Relaxed point defects in Bi3SbTe6 (R-3m)

Each is one defect in a periodic cell, named by the atoms that it adds and removes. Nearby atoms may have rearranged, and its site needn't be the most stable one. Unless it was free, the lattice is the bulk crystal's, which may come from another functional.

One interstitial N atom (Bi18NSb6Te36, charge -3), loosely relaxed in r2SCAN+rVV10:
61
Lattice="-4.3684 -2.5221 -10.4422 8.7367 5.0441 -10.4422 0 -15.1324 0" pbc="T T T"
Sb 4.419 -7.579 -18.856
Bi 4.288 -0.032 -18.836
Te 4.315 -10.018 -17.166
Te 2.258 -6.321 -17.179
Te 4.429 -2.555 -17.122
Te 2.195 1.266 -17.092
Te 4.452 2.57 -14.351
Te 0.026 -12.66 -14.289
Te 2.154 -1.213 -14.286
Te 6.471 -8.758 -14.166
Te 2.258 -8.711 -14.244
Te -0.015 -5.076 -14.213
Te 4.352 -5.063 -14.191
Te 6.692 -1.256 -14.24
Sb 0.04 -15.107 -12.552
Bi 2.245 -11.345 -12.591
Bi 4.401 0.05 -12.59
Bi -2.155 -11.363 -12.529
Bi 0.005 -7.616 -12.452
Bi 2.187 -3.747 -12.525
Bi 6.557 3.786 -12.512
Sb 4.38 -7.582 -12.413
Bi 6.51 -3.754 -12.448
Bi -2.125 -3.746 -12.449
Te 2.202 -13.859 -10.787
Te -2.109 -13.893 -10.45
Te 0.073 -10.15 -10.478
Te -4.291 -10.134 -10.487
Te 4.363 -10.09 -10.505
Te -2.181 -6.314 -10.462
Te 6.543 -6.299 -10.458
Te 2.181 -6.213 -10.487
Te 4.35 -2.427 -10.471
Te 6.55 1.255 -10.506
Te 8.696 5.021 -10.463
Te 0.015 -2.446 -10.448
Bi 2.192 -8.726 -8.485
Bi 6.645 -1.304 -8.485
Bi -2.142 -8.889 -8.43
Bi 6.483 -8.882 -8.394
Sb 0.017 -4.992 -8.413
Bi 4.334 -4.978 -8.425
Bi -2.268 -1.31 -8.434
Bi 0.264 -12.844 -8.094
Bi 2.117 -0.92 -8.093
Sb 3.854 2.224 -8.078
N 2.136 1.231 -7.514
Te -2.294 -11.373 -6.665
Te 0.02 -7.495 -6.736
Te 4.37 -7.499 -6.676
Te -2.147 -3.866 -6.722
Te 2.109 -3.863 -6.659
Te 2.18 -10.997 -6.558
Te 4.675 -0.175 -6.557
Te -0.359 -0.211 -6.421
Te 2.194 -13.864 -3.826
Te -0.038 -10.086 -3.772
Te 2.159 -6.309 -3.754
Te 0.018 -2.627 -3.726
Bi 0.061 -12.576 -2.005
Sb -0.003 -5.025 -1.971

One interstitial N atom (Bi18NSb6Te36, charge +1), loosely relaxed in r2SCAN+rVV10:
61
Lattice="-4.3684 -2.5221 -10.4422 8.7367 5.0441 -10.4422 0 -15.1324 0" pbc="T T T"
Sb 4.334 -7.538 -18.872
Bi 4.402 -0.01 -18.846
Te 2.149 -13.853 -17.213
Te 4.343 -10.007 -17.148
Te 2.205 -6.31 -17.112
Te 4.338 -2.501 -17.066
Te 4.337 -12.609 -14.287
Te 6.485 -8.772 -14.273
Te 4.353 -4.989 -14.309
Te -0.051 -12.687 -14.165
Te 2.198 -8.818 -14.24
Te -0.01 -5.099 -14.226
Te 2.084 -1.202 -14.207
Te 6.583 -1.192 -14.233
Bi 6.551 -11.311 -12.561
Sb 4.386 -7.515 -12.603
Bi 2.181 -3.719 -12.555
Bi -2.223 -11.389 -12.454
Bi 2.203 -11.357 -12.503
Bi 0.005 -7.627 -12.464
Bi -2.171 -3.821 -12.455
Bi 6.531 -3.744 -12.537
Bi 4.349 0.045 -12.504
Sb 0.017 -15.097 -12.402
Te 4.406 -9.866 -10.668
Te 2.145 -13.889 -10.472
Te 6.52 -6.245 -10.486
Te 8.699 5.024 -10.484
Te -2.246 -13.882 -10.43
Te -0.031 -10.133 -10.422
Te -2.197 -6.353 -10.448
Te 2.161 -6.37 -10.382
Te -0.013 -2.572 -10.417
Te 4.332 -2.522 -10.434
Te 8.63 -2.474 -10.394
Te 6.504 1.295 -10.406
Sb 4.524 -12.348 -8.698
Bi 2.197 -8.774 -8.519
Bi -2.232 -8.847 -8.394
Bi 6.568 -8.747 -8.449
Sb -0.041 -5.097 -8.418
Bi 4.361 -5.051 -8.387
Bi -2.229 -1.308 -8.404
Bi -0.044 -12.702 -8.337
Bi 2.109 -1.345 -8.322
Bi 6.486 -1.244 -8.336
N 3.519 1.701 -7.231
Te -2.254 -11.387 -6.669
Te 0.025 -7.57 -6.718
Te 4.349 -7.588 -6.668
Te 2.093 -3.875 -6.675
Te -2.139 -3.838 -6.671
Te -0.101 -0.085 -6.608
Te 2.326 -11.885 -6.498
Te 4.099 -0.081 -6.318
Te -0.007 -10.097 -3.829
Te 0.005 -2.594 -3.79
Te 2.101 -6.304 -3.749
Te 2.2 1.24 -3.683
Sb 0.025 -5.043 -2.104
Bi -0.018 -12.584 -2.034

One interstitial N atom (Bi18NSb6Te36, charge +3), loosely relaxed in r2SCAN+rVV10:
61
Lattice="-4.3684 -2.5221 -10.4422 8.7367 5.0441 -10.4422 0 -15.1324 0" pbc="T T T"
Te 4.342 -5.048 -20.84
Sb 4.354 -7.606 -18.813
Bi 4.381 -0.04 -18.814
Te 4.393 -10.056 -17.122
Te 2.24 -6.32 -17.124
Te 4.335 -2.547 -17.052
Te 2.121 1.226 -17.149
Te -0.008 -5.05 -14.273
Te 4.384 2.532 -14.273
Te 0.044 -12.675 -14.208
Te 2.251 -8.801 -14.235
Te 6.456 -8.788 -14.207
Te 4.354 -5.102 -14.215
Te 2.153 -1.196 -14.209
Te 6.609 -1.213 -14.237
Bi -2.138 -11.375 -12.554
Bi 2.235 -11.299 -12.502
Bi 0.022 -7.563 -12.527
Sb 4.358 -7.551 -12.487
Bi -2.18 -3.948 -12.464
Bi 6.566 -3.765 -12.53
Bi 2.184 -3.732 -12.55
Bi 4.437 0.017 -12.502
Bi 6.528 3.77 -12.537
Sb 0.151 0.083 -12.408
Te 4.386 -10.069 -10.451
Te -2.179 -6.323 -10.47
Te 6.542 -6.292 -10.468
Te 4.365 -2.546 -10.45
Te 2.138 1.234 -10.498
Te 6.577 1.268 -10.452
Te -2.209 -13.864 -10.445
Te -0.021 -10.08 -10.448
Te 2.167 -6.322 -10.399
Te -4.332 -2.5 -10.379
Te -0.006 -2.545 -10.443
Bi -0.065 -12.614 -8.475
Sb 4.421 -12.577 -8.46
Bi 2.181 -8.703 -8.495
Bi -2.246 -1.298 -8.517
Bi 2.148 -1.317 -8.476
Bi 6.662 -1.329 -8.497
Bi 6.523 -8.795 -8.372
Sb -0.04 -5.036 -8.371
Bi -2.191 -8.862 -8.324
Bi 4.337 -5.035 -8.322
Te -2.242 -11.4 -6.67
Te 0.014 -7.511 -6.685
Te -2.143 -3.779 -6.679
Te 2.112 -3.811 -6.672
Te 2.246 -11.622 -6.645
Te 4.328 -7.583 -6.607
Te 4.155 0.197 -6.639
Te 0.255 0.146 -6.52
N 2.238 1.292 -5.924
Te -0.009 -10.092 -3.833
Te 2.128 -6.286 -3.775
Te -0.012 -2.622 -3.767
Te 2.245 -13.834 -3.728
Bi -0.142 -12.524 -2.022
Sb 0.01 -5.058 -2.046

One interstitial N atom (Bi18NSb6Te36, charge -2, atomic moments summing to 0.6 μB), loosely relaxed in r2SCAN+rVV10:
61
Lattice="-4.3684 -2.5221 -10.4422 8.7367 5.0441 -10.4422 0 -15.1324 0" pbc="T T T"
Te 4.375 -5.043 -20.841
Te 4.368 2.522 -20.831
Sb 4.406 -7.569 -18.828
Bi 4.299 -0.027 -18.78
Te 2.242 -6.297 -17.151
Te 4.344 -10.012 -17.116
Te 4.395 -2.539 -17.056
Te 2.169 1.252 -17.06
Te -0.023 -12.637 -14.25
Te 2.153 -1.269 -14.251
Te 4.472 2.581 -14.338
Te 2.268 -8.648 -14.249
Te -0.009 -5.076 -14.181
Te 6.747 -1.282 -14.249
Te 6.481 -8.754 -14.136
Te 4.366 -5.065 -14.142
Bi 2.243 -11.231 -12.606
Sb -0.059 -0.034 -12.585
Bi 4.499 -0.008 -12.603
Bi -2.169 -11.356 -12.47
Bi 2.186 -3.764 -12.469
Bi 6.561 3.788 -12.483
Bi 0.007 -7.586 -12.417
Sb 4.386 -7.552 -12.392
Bi -2.149 -3.784 -12.415
Bi 6.537 -3.766 -12.415
Te 2.179 -13.872 -11.018
Te 4.351 -10.109 -10.465
Te 6.528 1.256 -10.462
Te -2.123 -13.885 -10.413
Te 0.063 -10.181 -10.406
Te -2.176 -6.318 -10.432
Te 2.188 -6.298 -10.401
Te 6.546 -6.292 -10.427
Te 0.017 -2.464 -10.411
Te 4.32 -2.421 -10.403
N 2.188 1.26 -8.938
Bi -2.159 -8.876 -8.389
Bi 2.192 -8.809 -8.404
Sb 0.016 -5.011 -8.385
Bi 4.338 -4.999 -8.39
Bi -2.22 -1.281 -8.383
Bi 6.575 -1.261 -8.4
Bi 6.495 -8.874 -8.337
Sb 4.023 2.321 -8.252
Bi 0.168 -12.761 -8.223
Bi 2.137 -1.044 -8.222
Te -2.27 -11.379 -6.65
Te 0.036 -7.521 -6.705
Te -2.131 -3.841 -6.676
Te 4.362 -7.535 -6.619
Te 2.115 -3.846 -6.648
Te 2.216 -11.318 -6.505
Te 4.411 0.01 -6.504
Te -0.115 -0.066 -6.434
Te 2.119 -13.905 -3.803
Te -0.036 -10.079 -3.738
Te 2.165 -6.294 -3.701
Te 0.026 -2.621 -3.692
Bi 0.015 -12.578 -1.972
Sb 0.019 -5.036 -1.951

One interstitial N atom (Bi36NSb12Te72, charge -1), relaxed in r2SCAN+rVV10:
121
Lattice="-4.3684 -12.6104 10.4422 -13.1051 2.5221 10.4422 -13.1051 -2.5221 -10.4422" pbc="T T T"
Te -15.38 -3.793 -6.697
Te -10.936 -3.734 -6.702
Te -15.359 -6.232 -3.758
Te -8.734 -2.601 -3.758
Te -13.102 -2.525 -3.812
Te -17.473 -2.595 -3.739
Bi -15.3 -8.814 -2.074
Bi -13.113 -5.047 -2.066
Bi -6.548 -1.278 -2.056
Sb -8.735 -5.072 -2.026
Sb -17.508 -5.04 -1.997
Bi -19.69 -1.298 -2.031
Bi -15.28 -1.303 -2.035
Bi -10.933 -1.282 -2.043
Te -15.261 -11.326 -0.052
Te -17.447 -7.582 -0.005
Te -13.076 -7.584 -0.014
Te -21.829 -7.532 0.016
Te -19.692 -3.817 0.014
Te -15.286 -3.812 0.011
Te -10.921 -3.796 0.001
Te -6.548 -3.783 0.004
Te -17.479 -0.067 0.046
Te -13.106 -0.024 0.008
Te -8.741 -0.007 -0.002
Sb -22.027 -2.546 1.907
Bi -19.686 -13.841 2.017
Bi -15.3 -13.845 2.012
Sb -17.446 -10.109 1.982
Bi -13.09 -10.117 2.038
Bi -15.274 -6.323 2.035
Bi -10.897 -6.304 2.045
Bi -6.554 -6.303 2.048
Bi -23.912 -5.99 2.02
Sb -13.114 -2.529 2.024
Bi -8.736 -2.535 2.042
Sb -4.37 -2.523 2.009
Bi -21.892 -10.065 2.057
Bi -17.52 -2.592 2.066
Bi -26.251 -2.473 2.06
Bi -19.604 -6.396 2.222
N -22.506 -4.365 2.665
Te -17.485 -12.551 3.721
Te -24.125 -8.856 3.71
Te -15.344 -8.895 3.743
Te -4.366 -4.978 3.747
Te -19.822 -1.428 3.736
Te -10.992 -1.302 3.747
Te -6.505 -1.299 3.747
Te -21.855 -12.608 3.806
Te -13.126 -12.637 3.807
Te -19.561 -8.962 3.776
Te -10.87 -8.878 3.751
Te -6.614 -8.872 3.75
Te -8.738 -5.05 3.82
Te -26.213 -4.972 3.82
Te -13.106 -5.002 3.754
Te -15.264 -1.329 3.756
Te -17.416 -5.098 3.861
Te -21.675 -5.439 4.194
Te -26.181 -7.551 6.627
Te -13.079 -7.553 6.642
Te -4.372 -7.526 6.611
Te -13.133 -0.05 6.627
Te -17.484 -0.018 6.607
Te -8.726 0.009 6.587
Te -19.589 -11.351 6.714
Te -24.048 -11.342 6.701
Te -15.335 -11.325 6.688
Te -10.851 -11.314 6.687
Te -6.604 -11.303 6.666
Te -21.783 -7.667 6.74
Te -17.44 -7.635 6.723
Te -8.72 -7.615 6.692
Te -23.931 -3.77 6.669
Te -19.67 -3.768 6.728
Te -15.262 -3.776 6.661
Te -10.977 -3.751 6.666
Te -6.49 -3.731 6.69
Bi -10.937 1.319 8.288
Sb -26.199 -10.081 8.395
Sb -17.458 -10.104 8.436
Bi -13.109 -10.076 8.395
Sb -8.73 -10.088 8.411
Bi -4.38 -10.049 8.378
Bi -24.034 -6.34 8.386
Bi -15.244 -6.3 8.427
Bi -10.908 -6.288 8.422
Bi -6.545 -6.291 8.407
Bi -17.466 -2.515 8.406
Sb -13.137 -2.522 8.364
Bi -8.753 -2.496 8.384
Bi -15.312 1.252 8.367
Bi -21.832 -10.175 8.463
Bi -19.636 -6.339 8.459
Te -26.242 -12.481 10.294
Te -11.029 -1.176 10.27
Te -8.745 -12.612 10.424
Te -4.38 -12.583 10.395
Te -15.303 -8.846 10.422
Te -10.916 -8.822 10.441
Te -6.548 -8.821 10.42
Te -13.06 -4.992 10.45
Te -15.283 -1.241 10.431
Te -24.015 -8.863 10.458
Te -19.639 -8.854 10.47
Te -21.832 -5.06 10.455
Te -17.442 -5.038 10.471
Bi -24.074 -11.421 12.501
Bi -19.646 -11.367 12.505
Bi -15.294 -11.337 12.488
Bi -10.906 -11.34 12.488
Sb -21.841 -7.591 12.464
Bi -17.451 -7.571 12.498
Sb -13.068 -7.533 12.499
Bi -15.236 -3.741 12.493
Te -21.876 -10.069 14.186
Te -13.113 -10.035 14.192
Te -15.227 -6.305 14.204
Te -17.476 -10.091 14.266
Te -15.214 -8.703 17.066

One interstitial N atom (Bi36NSb12Te72, charge +2, atomic moments summing to 0.6 μB), loosely relaxed in r2SCAN+rVV10:
121
Lattice="-4.3684 -12.6104 10.4422 -13.1051 2.5221 10.4422 -13.1051 -2.5221 -10.4422" pbc="T T T"
Te -15.366 -3.817 -6.744
Te -12.889 -2.399 -4.862
Te -15.29 -6.194 -3.766
Te -10.881 -6.185 -3.752
Te -17.389 -2.576 -3.761
Te -8.806 -2.583 -3.744
N -13.051 -2.487 -2.851
Bi -15.268 -8.809 -2.106
Sb -17.441 -5.025 -2.112
Sb -8.746 -5.042 -2.05
Bi -6.596 -1.287 -2.07
Bi -19.63 -1.249 -2.101
Bi -13.087 -4.871 -1.94
Bi -15.129 -1.329 -1.943
Bi -11.049 -1.332 -1.906
Te -13.095 -7.46 -0.063
Te -17.383 -0.038 -0.062
Te -15.278 -11.318 -0.039
Te -8.737 -7.564 0.008
Te -17.455 -7.546 -0.013
Te -19.625 -3.771 -0.009
Te -15.307 -3.792 0.036
Te -6.562 -3.777 0.014
Te -8.803 -0.034 -0.016
Te -4.4 -0.007 -0.025
Te -10.896 -3.792 0.066
Bi -15.269 -13.852 1.942
Sb -17.489 -9.944 1.89
Sb -21.726 -2.598 1.89
Bi -19.704 -13.863 1.954
Bi -21.858 -10.083 2.007
Bi -13.091 -10.089 2.023
Bi -24.037 -6.3 2.019
Bi -26.224 -2.555 1.975
Sb -4.414 -2.556 1.974
Bi -19.651 -6.294 2.058
Bi -15.275 -6.281 2.099
Bi -10.89 -6.321 2.088
Bi -6.56 -6.308 2.056
Bi -17.448 -2.508 2.102
Sb -13.091 -2.505 2.091
Bi -8.723 -2.518 2.109
Te -17.503 -12.479 3.661
Te -24.089 -8.854 3.736
Te -19.606 -8.862 3.72
Te -15.365 -8.87 3.72
Te -21.841 -4.969 3.726
Te -4.378 -4.977 3.745
Te -23.912 -1.333 3.668
Te -19.727 -1.29 3.724
Te -21.855 -12.613 3.775
Te -13.103 -12.601 3.754
Te -10.876 -8.884 3.761
Te -6.617 -8.863 3.758
Te -8.734 -5.055 3.848
Te -26.21 -5.032 3.794
Te -17.488 -5.046 3.843
Te -13.101 -4.993 3.797
Te -15.241 -1.272 3.801
Te -10.988 -1.287 3.799
Te -6.479 -1.294 3.764
Te -21.824 -7.552 6.608
Te -13.112 -7.581 6.623
Te -4.35 -7.542 6.592
Te -17.492 0.002 6.611
Te -8.709 0.007 6.598
Te -19.537 -11.373 6.695
Te -15.376 -11.38 6.706
Te -24.046 -11.304 6.653
Te -10.881 -11.325 6.678
Te -6.607 -11.315 6.663
Te -26.178 -7.604 6.654
Te -17.465 -7.631 6.686
Te -8.734 -7.631 6.67
Te -15.23 -3.75 6.684
Te -10.969 -3.752 6.675
Te -19.715 -3.74 6.681
Te -6.471 -3.735 6.671
Te -13.105 -0.057 6.67
Sb -26.194 -10.083 8.366
Bi -21.8 -10.086 8.375
Sb -17.464 -10.092 8.4
Bi -13.143 -10.105 8.389
Sb -8.764 -10.104 8.383
Bi -4.369 -10.076 8.35
Bi -24.006 -6.276 8.375
Bi -19.669 -6.314 8.398
Bi -15.284 -6.325 8.397
Bi -10.943 -6.327 8.387
Bi -6.551 -6.318 8.363
Bi -17.489 -2.515 8.381
Sb -13.119 -2.534 8.388
Bi -8.744 -2.51 8.368
Bi -15.321 1.249 8.365
Bi -10.908 1.256 8.356
Te -26.182 -12.611 10.407
Te -24 -8.807 10.396
Te -19.663 -8.821 10.448
Te -10.942 -8.843 10.425
Te -6.554 -8.817 10.408
Te -17.477 -5.038 10.442
Te -13.102 -5.042 10.435
Te -8.73 -5.036 10.42
Te -15.293 -1.259 10.429
Te -10.903 -1.253 10.419
Te -17.472 -12.587 10.504
Te -15.288 -8.83 10.453
Sb -21.819 -7.547 12.448
Bi -24.023 -11.327 12.466
Bi -19.656 -11.303 12.53
Bi -15.28 -11.312 12.539
Bi -10.911 -11.334 12.483
Bi -17.468 -7.562 12.492
Sb -13.111 -7.549 12.453
Bi -15.28 -3.776 12.484
Te -21.866 -10.016 14.202
Te -13.096 -10.01 14.209
Te -15.24 -6.331 14.196
Te -17.483 -10.066 14.287
Te -15.214 -8.783 17.096
Te -17.47 -10.081 20.842
